Relaxed structures: P4/mbm Nb3B2(110) on Im-3m Mo(100)

3 cells of Nb3B2(110) on 9 of Mo(100), with [1-11] along [001]; the film is strained by +3.6% and −0.4% in the plane and −0.6% along its normal. The learned potential PET-MAD placed the film on the substrate, for up to three pairs of terminations. DFT then relaxed up to 6 Å on each side of the interface, with the rest of the substrate held and the rest of the film rigid, and the same atoms of each slab alone.

The interface (36 B, 72 Mo and 54 Nb atoms), relaxed in r2SCAN+rVV10:
162
Lattice="-9.4465 0 0 -3.1488 -9.4465 0 0 0 38.4" pbc="T T F"
Mo -11.011 -7.867 7.126
Mo -7.862 -7.867 7.126
Mo -4.713 -7.867 7.126
Mo -11.011 -4.718 7.126
Mo -7.862 -4.718 7.126
Mo -4.713 -4.718 7.126
Mo -7.862 -1.569 7.126
Mo -4.713 -1.569 7.126
Mo -1.565 -1.569 7.126
Mo -9.444 -6.297 8.478
Mo -6.295 -6.297 8.478
Mo -3.146 -6.297 8.478
Mo -9.444 -3.149 8.478
Mo -6.295 -3.149 8.478
Mo -3.146 -3.149 8.478
Mo -9.443 0 8.478
Mo -6.295 0 8.478
Mo -3.146 0 8.478
Mo -11.019 -7.871 10.138
Mo -7.87 -7.871 10.138
Mo -4.721 -7.871 10.138
Mo -11.019 -4.722 10.138
Mo -7.87 -4.722 10.138
Mo -4.721 -4.722 10.138
Mo -7.87 -1.573 10.138
Mo -4.721 -1.573 10.138
Mo -1.572 -1.573 10.138
Mo -9.447 -6.298 11.671
Mo -6.298 -6.298 11.671
Mo -3.149 -6.298 11.671
Mo -9.447 -3.149 11.671
Mo -6.298 -3.149 11.671
Mo -3.149 -3.149 11.671
Mo -6.298 0 11.671
Mo -3.149 0 11.671
Mo 0 0 11.671
Mo -7.872 -7.871 13.234
Mo -11.03 -7.856 13.28
Mo -4.713 -7.887 13.28
Mo -11.016 -4.716 13.282
Mo -7.867 -4.712 13.258
Mo -4.706 -4.74 13.28
Mo -7.888 -1.556 13.28
Mo -4.728 -1.585 13.258
Mo -1.579 -1.581 13.282
Mo -9.463 -9.444 14.735
Mo -6.28 -6.299 14.735
Mo -9.449 -6.287 14.779
Mo -3.142 -3.177 14.838
Mo -9.453 -3.119 14.839
Mo -6.297 -3.148 14.751
Mo -3.145 -0.009 14.779
Mo -3.157 -9.428 14.879
Mo -3.14 -6.314 14.879
Mo -7.871 -7.871 16.275
Mo -7.864 -4.684 16.349
Mo -4.73 -1.611 16.349
Mo -4.707 -7.932 16.431
Mo -11.036 -7.809 16.431
Mo -4.652 -4.776 16.445
Mo -11.002 -4.718 16.427
Mo -1.592 -1.577 16.426
Mo -7.942 -1.519 16.445
Mo -9.463 -9.358 17.687
Mo -6.28 -6.384 17.687
Mo -6.297 -3.147 17.677
Mo -9.285 -6.096 17.863
Mo -3.309 -0.199 17.863
Mo -2.92 -3.359 18.112
Mo -9.674 -2.936 18.112
Mo -3.354 -9.363 18.415
Mo -2.942 -6.378 18.415
B -8.3 -9.409 19.438
B -7.442 -6.331 19.438
B -10.759 -4.963 19.555
B -1.835 -1.331 19.555
B -6.297 -3.147 19.671
B -11.748 -8.162 20.028
B -3.994 -7.578 20.029
Nb -5.316 -5.216 19.982
B -3.023 -4.516 20.009
Nb -8.269 -4.253 20.021
Nb -4.325 -2.042 20.021
B -9.572 -1.778 20.009
Nb -7.278 -1.077 19.982
Nb -6.304 -8.326 20.084
Nb -9.438 -7.415 20.084
B -8.364 -9.441 21.114
B -7.378 -6.299 21.114
B -6.297 -3.147 21.26
Nb -1.574 -3.147 21.348
Nb -3.681 -9.433 21.529
Nb -2.615 -6.307 21.529
Nb -10.508 -8.674 22.198
Nb -5.234 -7.067 22.198
Nb -9.477 -5.494 22.181
Nb -4.171 -3.943 22.183
Nb -8.422 -2.351 22.183
Nb -3.117 -0.8 22.182
Nb -7.871 -7.87 22.882
Nb -6.834 -4.729 22.887
Nb -5.76 -1.564 22.887
B -3.148 -7.87 23.425
B -2.093 -4.716 23.408
B -1.053 -1.578 23.408
B -9.288 -9.117 24.382
Nb -5.163 -8.899 24.36
Nb -10.579 -6.842 24.36
B -6.455 -6.623 24.382
B -8.253 -5.968 24.378
Nb -4.112 -5.737 24.36
Nb -9.533 -3.702 24.354
B -5.402 -3.474 24.378
B -7.192 -2.82 24.378
Nb -3.06 -2.592 24.354
Nb -8.481 -0.557 24.359
B -4.342 -0.326 24.378
B -3.146 -7.871 25.284
B -2.097 -4.723 25.284
B -1.047 -1.574 25.284
Nb -7.872 -7.87 25.917
Nb -6.823 -4.721 25.917
Nb -5.773 -1.572 25.917
Nb -10.499 -8.655 26.528
Nb -5.244 -7.084 26.527
Nb -9.449 -5.506 26.528
Nb -4.195 -3.935 26.527
Nb -8.399 -2.357 26.528
Nb -3.145 -0.786 26.527
Nb -3.673 -9.445 27.157
Nb -2.623 -6.296 27.157
Nb -1.574 -3.147 27.157
B -7.346 -6.298 27.761
B -6.297 -3.149 27.761
B -5.247 0 27.761
Nb -6.37 -8.424 28.681
B -11.7 -8.196 28.73
B -4.044 -7.547 28.731
Nb -9.369 -7.319 28.683
Nb -5.32 -5.275 28.681
B -10.65 -5.048 28.73
B -2.994 -4.398 28.731
Nb -8.319 -4.17 28.683
Nb -4.271 -2.126 28.681
B -9.6 -1.899 28.73
B -1.944 -1.249 28.731
Nb -7.27 -1.021 28.683
B -7.345 -6.297 29.588
B -6.296 -3.148 29.588
B -5.246 0.001 29.588
Nb -2.623 -6.297 30.154
Nb -1.574 -3.148 30.154
Nb -0.524 0 30.154
Nb -10.45 -8.692 30.948
Nb -5.284 -7.054 30.947
Nb -9.401 -5.543 30.948
Nb -4.234 -3.905 30.947
Nb -8.351 -2.394 30.948
Nb -3.185 -0.756 30.947
Nb -7.869 -7.87 31.296
Nb -6.819 -4.721 31.296
Nb -5.769 -1.572 31.296

The strained slab of P4/mbm Nb3B2(110) alone (36 B and 54 Nb atoms), relaxed in r2SCAN+rVV10:
90
Lattice="-9.4465 0 0 -3.1488 -9.4465 0 0 0 25.6" pbc="T T F"
B -8.395 -9.445 6.827
B -7.346 -6.296 6.827
B -6.296 -3.147 6.827
Nb -6.454 -8.365 7.495
Nb -9.288 -7.376 7.495
Nb -5.404 -5.216 7.495
Nb -8.238 -4.227 7.495
Nb -4.355 -2.067 7.495
Nb -7.188 -1.079 7.494
B -11.769 -8.15 7.682
B -3.972 -7.591 7.683
B -10.72 -5.001 7.682
B -2.923 -4.442 7.683
B -9.67 -1.852 7.682
B -1.873 -1.293 7.683
B -8.396 -9.445 8.556
B -7.346 -6.296 8.556
B -6.296 -3.147 8.556
Nb -3.672 -9.445 9
Nb -2.623 -6.296 9
Nb -1.573 -3.147 9
Nb -10.482 -8.669 9.647
Nb -5.26 -7.072 9.648
Nb -9.432 -5.52 9.647
Nb -4.211 -3.923 9.648
Nb -8.382 -2.371 9.647
Nb -3.161 -0.774 9.648
Nb -7.871 -7.87 10.305
Nb -6.821 -4.721 10.305
Nb -5.772 -1.573 10.305
B -3.147 -7.87 10.937
B -2.098 -4.722 10.937
B -1.048 -1.573 10.937
B -9.287 -9.119 11.84
Nb -5.171 -8.888 11.828
Nb -10.57 -6.853 11.828
B -6.455 -6.621 11.84
B -8.238 -5.971 11.84
Nb -4.121 -5.739 11.828
Nb -9.521 -3.704 11.828
B -5.406 -3.473 11.84
B -7.188 -2.822 11.84
Nb -3.072 -2.59 11.828
Nb -8.471 -0.555 11.828
B -4.356 -0.324 11.84
B -3.146 -7.872 12.751
B -2.097 -4.723 12.751
B -1.047 -1.574 12.751
Nb -7.872 -7.87 13.384
Nb -6.822 -4.721 13.384
Nb -5.773 -1.573 13.384
Nb -10.498 -8.655 13.995
Nb -5.244 -7.084 13.994
Nb -9.449 -5.506 13.995
Nb -4.194 -3.936 13.994
Nb -8.399 -2.358 13.995
Nb -3.145 -0.787 13.994
Nb -3.673 -9.445 14.625
Nb -2.623 -6.297 14.625
Nb -1.573 -3.148 14.625
B -7.346 -6.298 15.228
B -6.296 -3.149 15.228
B -5.247 0 15.228
Nb -6.37 -8.424 16.149
Nb -5.32 -5.276 16.149
Nb -4.271 -2.127 16.149
B -11.699 -8.197 16.197
B -4.043 -7.547 16.198
Nb -9.368 -7.319 16.15
B -10.65 -5.048 16.197
B -2.994 -4.399 16.198
Nb -8.319 -4.17 16.15
B -9.6 -1.899 16.197
B -1.944 -1.25 16.198
Nb -7.269 -1.022 16.15
B -7.345 -6.297 17.055
B -6.295 -3.148 17.055
B -5.246 0 17.055
Nb -2.623 -6.298 17.621
Nb -1.573 -3.149 17.621
Nb -0.524 0 17.621
Nb -10.45 -8.692 18.415
Nb -5.284 -7.054 18.414
Nb -9.4 -5.543 18.415
Nb -4.234 -3.906 18.414
Nb -8.351 -2.394 18.415
Nb -3.185 -0.757 18.414
Nb -7.868 -7.87 18.763
Nb -6.819 -4.721 18.763
Nb -5.769 -1.572 18.763

The interface (36 B, 72 Mo and 54 Nb atoms), relaxed in r2SCAN+rVV10:
162
Lattice="-9.4465 0 0 -3.1488 -9.4465 0 0 0 38.4" pbc="T T F"
Mo -11.011 -7.867 6.939
Mo -7.862 -7.867 6.939
Mo -4.713 -7.867 6.939
Mo -11.011 -4.718 6.939
Mo -7.862 -4.718 6.939
Mo -4.713 -4.718 6.939
Mo -7.862 -1.569 6.939
Mo -4.713 -1.569 6.939
Mo -1.565 -1.569 6.939
Mo -9.444 -6.297 8.292
Mo -6.295 -6.297 8.292
Mo -3.146 -6.297 8.292
Mo -9.444 -3.149 8.292
Mo -6.295 -3.149 8.292
Mo -3.146 -3.149 8.292
Mo -9.443 0 8.292
Mo -6.295 0 8.292
Mo -3.146 0 8.292
Mo -11.019 -7.871 9.952
Mo -7.87 -7.871 9.952
Mo -4.721 -7.871 9.952
Mo -11.019 -4.722 9.952
Mo -7.87 -4.722 9.952
Mo -4.721 -4.722 9.952
Mo -7.87 -1.573 9.952
Mo -4.721 -1.573 9.952
Mo -1.572 -1.573 9.952
Mo -9.447 -6.298 11.485
Mo -6.298 -6.298 11.485
Mo -3.149 -6.298 11.485
Mo -9.447 -3.149 11.485
Mo -6.298 -3.149 11.485
Mo -3.149 -3.149 11.485
Mo -6.298 0 11.485
Mo -3.149 0 11.485
Mo 0 0 11.485
Mo -11.02 -7.872 13.054
Mo -7.867 -7.871 13.096
Mo -4.727 -7.872 13.096
Mo -7.864 -4.72 13.088
Mo -4.725 -4.726 13.093
Mo -1.576 -4.723 13.079
Mo -7.87 -1.574 13.079
Mo -4.721 -1.571 13.093
Mo -1.582 -1.577 13.088
Mo -9.445 -9.444 14.593
Mo -6.311 -9.445 14.648
Mo -3.17 -9.445 14.581
Mo -9.424 -6.297 14.581
Mo -6.283 -6.298 14.648
Mo -3.149 -6.299 14.593
Mo -3.156 -3.155 14.625
Mo -9.445 -3.148 14.587
Mo -6.288 -3.141 14.624
Mo -11.02 -7.871 16.133
Mo -10.986 -4.741 16.19
Mo -7.768 -4.686 16.243
Mo -4.696 -4.741 16.245
Mo -7.906 -1.554 16.189
Mo -4.749 -1.554 16.246
Mo -1.677 -1.609 16.243
Mo -4.765 -7.909 16.262
Mo -7.829 -7.833 16.261
Mo -9.48 -9.316 17.619
Mo -3.114 -6.426 17.619
Mo -9.364 -6.228 17.609
Mo -9.445 -3.147 17.569
Mo -0.081 -0.068 17.61
Mo -3.226 -3.365 17.804
Mo -6.217 -2.93 17.803
Mo -6.211 -6.203 17.859
Mo -3.233 -0.091 17.859
Nb -11.019 -7.87 19.425
Nb -8.706 -1.557 19.549
Nb -10.18 -4.736 19.55
Nb -4.352 -8.483 19.756
Nb -8.237 -7.257 19.755
Nb -7.423 -4.115 19.798
Nb -2.018 -2.178 19.797
Nb -3.253 -5.417 19.968
Nb -6.186 -0.875 19.968
Nb -4.72 -3.146 20.612
Nb -5.771 -6.278 20.741
Nb -3.669 -0.015 20.742
B -11.518 -9.431 21.256
B -10.518 -6.308 21.257
B -9.443 -3.146 21.253
Nb -9.513 -8.425 22.14
B -5.387 -8.202 22.138
B -7.203 -7.537 22.139
Nb -3.076 -7.314 22.139
Nb -8.482 -5.294 22.124
B -6.165 -4.37 22.111
B -3.275 -1.923 22.111
Nb -0.958 -0.999 22.124
B -4.378 -5.011 22.161
Nb -2.039 -4.128 22.167
Nb -7.401 -2.164 22.167
B -5.062 -1.281 22.161
B -11.535 -9.44 23.067
B -10.5 -6.299 23.067
B -9.443 -3.146 23.061
Nb -5.778 -6.291 23.704
Nb -4.72 -3.146 23.686
Nb -3.663 -0.001 23.704
Nb -4.195 -8.656 24.307
Nb -8.394 -7.083 24.308
Nb -3.151 -5.507 24.314
Nb -7.345 -3.939 24.307
Nb -2.096 -2.353 24.307
Nb -6.289 -0.785 24.315
Nb -11.018 -7.869 24.929
Nb -9.968 -4.72 24.929
Nb -8.919 -1.571 24.929
B -6.294 -7.87 25.562
B -5.244 -4.721 25.562
B -4.195 -1.572 25.562
B -12.423 -9.117 26.483
Nb -8.313 -8.892 26.484
Nb -4.275 -6.848 26.483
B -9.612 -6.618 26.484
B -11.374 -5.969 26.483
Nb -7.264 -5.744 26.484
Nb -3.225 -3.699 26.483
B -8.562 -3.469 26.484
B -10.324 -2.82 26.483
Nb -6.214 -2.595 26.484
Nb -2.176 -0.55 26.483
B -7.513 -0.321 26.484
B -6.294 -7.869 27.384
B -5.244 -4.72 27.384
B -4.194 -1.571 27.384
Nb -11.019 -7.868 28.033
Nb -9.969 -4.719 28.033
Nb -8.919 -1.571 28.033
Nb -4.176 -8.669 28.683
Nb -8.412 -7.066 28.682
Nb -3.127 -5.52 28.683
Nb -7.363 -3.917 28.682
Nb -2.077 -2.372 28.683
Nb -6.313 -0.768 28.682
Nb -6.819 -9.444 29.294
Nb -5.77 -6.295 29.294
Nb -4.72 -3.146 29.294
B -11.543 -9.443 29.789
B -10.493 -6.294 29.789
B -9.444 -3.145 29.789
B -5.461 -8.155 30.645
B -7.126 -7.584 30.646
B -4.411 -5.006 30.645
B -6.077 -4.435 30.646
B -3.361 -1.857 30.645
B -5.027 -1.286 30.646
Nb -9.592 -8.371 30.856
Nb -2.993 -7.365 30.86
Nb -8.542 -5.223 30.856
Nb -1.943 -4.217 30.86
Nb -7.493 -2.074 30.856
Nb -0.893 -1.068 30.86
B -11.538 -9.442 31.485
B -10.488 -6.293 31.485
B -9.439 -3.144 31.485

The strained slab of P4/mbm Nb3B2(110) alone (36 B and 54 Nb atoms), relaxed in r2SCAN+rVV10:
90
Lattice="-9.4465 0 0 -3.1488 -9.4465 0 0 0 25.6" pbc="T T F"
Nb -11.015 -7.866 6.812
Nb -9.966 -4.717 6.812
Nb -8.917 -1.568 6.812
Nb -4.122 -8.701 7.188
Nb -8.462 -7.03 7.188
Nb -3.072 -5.553 7.188
Nb -7.413 -3.882 7.188
Nb -2.023 -2.404 7.188
Nb -6.363 -0.733 7.189
Nb -6.817 -9.44 7.967
Nb -5.768 -6.292 7.967
Nb -4.718 -3.143 7.967
B -11.54 -9.44 8.533
B -10.49 -6.291 8.533
B -9.441 -3.143 8.533
Nb -9.51 -8.419 9.431
B -5.39 -8.198 9.388
B -7.195 -7.534 9.388
Nb -3.075 -7.312 9.43
Nb -8.461 -5.271 9.431
B -4.341 -5.049 9.388
B -6.145 -4.385 9.388
Nb -2.026 -4.163 9.43
Nb -7.411 -2.122 9.431
B -3.291 -1.901 9.388
B -5.096 -1.236 9.388
Nb -0.976 -1.014 9.43
B -11.54 -9.44 10.364
B -10.491 -6.291 10.364
B -9.441 -3.143 10.364
Nb -6.817 -9.44 10.965
Nb -5.768 -6.292 10.965
Nb -4.718 -3.143 10.965
Nb -4.204 -8.648 11.596
Nb -8.381 -7.083 11.596
Nb -3.154 -5.5 11.596
Nb -7.331 -3.934 11.596
Nb -2.105 -2.351 11.596
Nb -6.282 -0.786 11.596
Nb -11.016 -7.866 12.211
Nb -9.966 -4.717 12.211
Nb -8.917 -1.568 12.211
B -6.292 -7.866 12.844
B -5.242 -4.717 12.844
B -4.192 -1.569 12.844
B -12.421 -9.114 13.765
Nb -8.311 -8.889 13.767
Nb -4.273 -6.845 13.765
B -9.61 -6.614 13.766
B -11.371 -5.965 13.765
Nb -7.262 -5.74 13.767
Nb -3.223 -3.696 13.765
B -8.56 -3.466 13.766
B -10.322 -2.816 13.765
Nb -6.212 -2.591 13.767
Nb -2.174 -0.547 13.765
B -7.511 -0.317 13.766
B -6.292 -7.865 14.666
B -5.242 -4.716 14.666
B -4.192 -1.567 14.666
Nb -11.017 -7.864 15.316
Nb -9.967 -4.716 15.316
Nb -8.917 -1.567 15.316
Nb -4.174 -8.665 15.965
Nb -8.41 -7.062 15.964
Nb -3.125 -5.517 15.965
Nb -7.361 -3.913 15.964
Nb -2.075 -2.368 15.965
Nb -6.311 -0.764 15.964
Nb -6.817 -9.44 16.576
Nb -5.768 -6.291 16.576
Nb -4.718 -3.143 16.576
B -11.541 -9.439 17.072
B -10.491 -6.29 17.072
B -9.441 -3.141 17.072
B -5.458 -8.152 17.928
B -7.124 -7.58 17.928
B -4.409 -5.003 17.928
B -6.075 -4.431 17.928
B -3.359 -1.854 17.928
B -5.025 -1.283 17.928
Nb -9.59 -8.368 18.138
Nb -2.99 -7.362 18.142
Nb -8.54 -5.219 18.138
Nb -1.941 -4.213 18.142
Nb -7.49 -2.07 18.138
Nb -0.891 -1.064 18.142
B -11.536 -9.438 18.767
B -10.486 -6.29 18.767
B -9.437 -3.141 18.767

The interface (36 B, 72 Mo and 54 Nb atoms), relaxed in r2SCAN+rVV10:
162
Lattice="-9.4465 0 0 -3.1488 -9.4465 0 0 0 38.4" pbc="T T F"
Mo -11.011 -7.867 6.811
Mo -7.862 -7.867 6.811
Mo -4.713 -7.867 6.811
Mo -11.011 -4.718 6.811
Mo -7.862 -4.718 6.811
Mo -4.713 -4.718 6.811
Mo -7.862 -1.569 6.811
Mo -4.713 -1.569 6.811
Mo -1.565 -1.569 6.811
Mo -9.444 -6.297 8.164
Mo -6.295 -6.297 8.164
Mo -3.146 -6.297 8.164
Mo -9.444 -3.149 8.164
Mo -6.295 -3.149 8.164
Mo -3.146 -3.149 8.164
Mo -9.443 0 8.164
Mo -6.295 0 8.164
Mo -3.146 0 8.164
Mo -11.019 -7.871 9.824
Mo -7.87 -7.871 9.824
Mo -4.721 -7.871 9.824
Mo -11.019 -4.722 9.824
Mo -7.87 -4.722 9.824
Mo -4.721 -4.722 9.824
Mo -7.87 -1.573 9.824
Mo -4.721 -1.573 9.824
Mo -1.572 -1.573 9.824
Mo -9.447 -6.298 11.357
Mo -6.298 -6.298 11.357
Mo -3.149 -6.298 11.357
Mo -9.447 -3.149 11.357
Mo -6.298 -3.149 11.357
Mo -3.149 -3.149 11.357
Mo -6.298 0 11.357
Mo -3.149 0 11.357
Mo 0 0 11.357
Mo -11.022 -7.87 12.938
Mo -7.882 -7.869 12.941
Mo -4.73 -7.861 12.943
Mo -11.014 -4.722 12.944
Mo -4.726 -4.724 12.94
Mo -4.741 -1.569 12.944
Mo -1.586 -1.558 12.947
Mo -7.862 -4.726 12.966
Mo -7.866 -1.574 12.981
Mo -3.149 -9.435 14.421
Mo -9.436 -6.297 14.431
Mo -3.194 -3.144 14.43
Mo -9.437 -9.408 14.514
Mo -6.308 -9.411 14.492
Mo -6.283 -6.318 14.492
Mo -3.161 -6.309 14.496
Mo -6.283 -3.172 14.478
Mo -9.454 -3.13 14.478
Mo -1.76 -4.668 16.03
Mo -1.919 -1.616 16.008
Mo -7.872 -7.987 16.072
Mo -11.09 -7.881 16.065
Mo -4.793 -7.751 16.133
Mo -7.624 -4.822 16.13
Mo -4.601 -4.641 16.127
Mo -7.525 -1.615 16.136
Mo -4.726 -1.577 16.173
Mo -9.451 -0.31 17.115
Mo -9.6 -6.151 17.235
Mo -9.254 -3.237 17.19
Mo -5.989 -9.143 18.262
Mo -4.919 -5.96 18.324
Mo -3.799 -2.828 18.27
Nb -6.462 -3.537 18.494
Nb -5.493 -0.391 18.508
Nb -7.456 -6.796 18.632
Mo -2.447 -5.142 18.695
Mo -3.466 -8.164 18.882
Mo -1.359 -1.967 18.864
Nb -8.166 -1.248 19.43
Nb -10.286 -7.493 19.471
Nb -9.172 -4.403 19.508
B -5.53 -7.541 20.014
B -4.474 -4.369 19.991
B -3.441 -1.219 19.964
Nb -5.441 -2.241 20.846
B -11.672 -8.786 20.901
Nb -7.552 -8.56 20.887
Nb -3.498 -6.49 20.941
B -8.8 -6.312 20.907
B -10.631 -5.638 20.917
Nb -6.502 -5.384 20.892
Nb -2.431 -3.372 20.919
B -7.728 -3.137 20.879
B -9.56 -2.485 20.912
B -6.702 -0.001 20.856
Nb -1.39 -0.21 20.951
B -5.542 -7.519 21.846
B -4.482 -4.361 21.823
B -3.444 -1.225 21.827
Nb -8.142 -1.226 22.448
Nb -10.241 -7.532 22.467
Nb -9.186 -4.377 22.477
Nb -3.414 -8.318 23.091
Nb -7.625 -6.742 23.071
Nb -2.364 -5.166 23.087
Nb -6.57 -3.582 23.061
Nb -1.317 -2.026 23.089
Nb -5.526 -0.442 23.062
Nb -6.05 -9.103 23.71
Nb -5.002 -5.95 23.707
Nb -3.95 -2.797 23.703
B -10.776 -9.1 24.33
B -9.726 -5.951 24.335
B -8.674 -2.8 24.33
Nb -8.749 -8.081 25.245
B -4.64 -7.851 25.245
B -6.401 -7.201 25.245
Nb -11.738 -6.976 25.246
Nb -7.7 -4.932 25.245
B -3.59 -4.702 25.245
B -5.352 -4.052 25.245
Nb -10.689 -3.827 25.246
Nb -6.65 -1.783 25.245
B -2.541 -1.553 25.245
B -4.302 -0.903 25.245
Nb -9.639 -0.678 25.246
B -10.767 -9.102 26.167
B -9.718 -5.953 26.167
B -8.668 -2.804 26.167
Nb -6.034 -9.101 26.779
Nb -4.984 -5.952 26.779
Nb -3.935 -2.803 26.779
Nb -7.621 -6.737 27.379
Nb -6.571 -3.588 27.379
Nb -5.521 -0.44 27.379
Nb -3.429 -8.303 27.472
Nb -2.38 -5.155 27.472
Nb -1.33 -2.006 27.472
Nb -10.236 -7.536 28.03
Nb -9.186 -4.387 28.03
Nb -8.136 -1.238 28.03
B -5.499 -7.524 28.589
B -4.449 -4.376 28.589
B -3.399 -1.227 28.589
Nb -7.568 -8.529 29.51
Nb -6.519 -5.38 29.51
Nb -5.469 -2.231 29.51
B -9.86 -9.442 29.561
B -11.615 -8.821 29.585
B -8.81 -6.293 29.561
B -10.565 -5.672 29.585
B -7.761 -3.144 29.561
B -9.516 -2.523 29.585
Nb -3.618 -6.431 29.656
Nb -2.568 -3.282 29.656
Nb -1.519 -0.133 29.656
B -5.606 -7.473 30.313
B -4.557 -4.324 30.313
B -3.507 -1.176 30.313
Nb -10.139 -7.581 30.988
Nb -9.09 -4.432 30.988
Nb -8.04 -1.283 30.988
Nb -7.61 -6.739 31.613
Nb -6.56 -3.591 31.613
Nb -5.51 -0.442 31.613

The strained slab of P4/mbm Nb3B2(110) alone (36 B and 54 Nb atoms), relaxed in r2SCAN+rVV10:
90
Lattice="-9.4465 0 0 -3.1488 -9.4465 0 0 0 25.92" pbc="T T F"
Nb -8.155 -6.844 6.551
Nb -7.104 -3.696 6.551
Nb -6.056 -0.547 6.551
Nb -10.615 -7.708 7.188
Nb -9.566 -4.56 7.188
Nb -8.516 -1.41 7.188
B -6.08 -7.586 7.911
B -5.03 -4.437 7.91
B -3.981 -1.288 7.911
B -12.115 -8.929 8.573
Nb -4.089 -6.541 8.57
B -9.297 -6.414 8.617
B -11.066 -5.78 8.573
Nb -3.04 -3.392 8.57
B -8.248 -3.265 8.617
B -10.016 -2.632 8.573
Nb -1.99 -0.243 8.57
B -7.198 -0.116 8.617
Nb -8.037 -8.654 8.658
Nb -6.988 -5.505 8.659
Nb -5.938 -2.356 8.659
B -5.995 -7.634 9.646
B -4.946 -4.486 9.646
B -3.896 -1.337 9.646
Nb -10.725 -7.653 10.166
Nb -9.675 -4.504 10.166
Nb -8.625 -1.355 10.166
Nb -3.894 -8.428 10.734
Nb -2.844 -5.279 10.734
Nb -1.795 -2.13 10.734
Nb -8.112 -6.852 10.817
Nb -7.062 -3.703 10.817
Nb -6.013 -0.554 10.817
Nb -6.507 -9.219 11.436
Nb -5.457 -6.07 11.436
Nb -4.407 -2.921 11.436
B -11.26 -9.215 12.043
B -10.21 -6.066 12.043
B -9.161 -2.917 12.043
Nb -9.219 -8.203 12.959
B -5.109 -7.973 12.959
B -6.871 -7.323 12.959
Nb -2.761 -7.098 12.96
Nb -8.169 -5.054 12.959
B -4.06 -4.824 12.959
B -5.821 -4.174 12.959
Nb -1.711 -3.949 12.96
Nb -7.12 -1.905 12.959
B -3.01 -1.675 12.959
B -4.772 -1.025 12.959
Nb -0.662 -0.8 12.96
B -11.237 -9.224 13.881
B -10.187 -6.075 13.881
B -9.137 -2.926 13.881
Nb -6.503 -9.223 14.493
Nb -5.454 -6.074 14.493
Nb -4.404 -2.925 14.493
Nb -8.09 -6.859 15.093
Nb -7.04 -3.71 15.093
Nb -5.991 -0.561 15.093
Nb -3.899 -8.425 15.186
Nb -2.849 -5.277 15.186
Nb -1.8 -2.128 15.186
Nb -10.705 -7.658 15.744
Nb -9.655 -4.509 15.744
Nb -8.606 -1.36 15.744
B -5.968 -7.646 16.303
B -4.918 -4.498 16.303
B -3.869 -1.349 16.303
Nb -8.038 -8.651 17.224
Nb -6.988 -5.502 17.224
Nb -5.938 -2.353 17.224
B -12.084 -8.943 17.299
B -9.28 -6.415 17.275
B -11.035 -5.794 17.299
B -8.23 -3.266 17.275
B -9.985 -2.645 17.299
B -7.181 -0.117 17.275
Nb -4.087 -6.553 17.37
Nb -3.038 -3.404 17.37
Nb -1.988 -0.255 17.37
B -6.076 -7.595 18.027
B -5.026 -4.447 18.027
B -3.977 -1.298 18.027
Nb -10.609 -7.703 18.703
Nb -9.559 -4.554 18.703
Nb -8.509 -1.405 18.703
Nb -8.079 -6.861 19.327
Nb -7.029 -3.712 19.327
Nb -5.98 -0.564 19.327
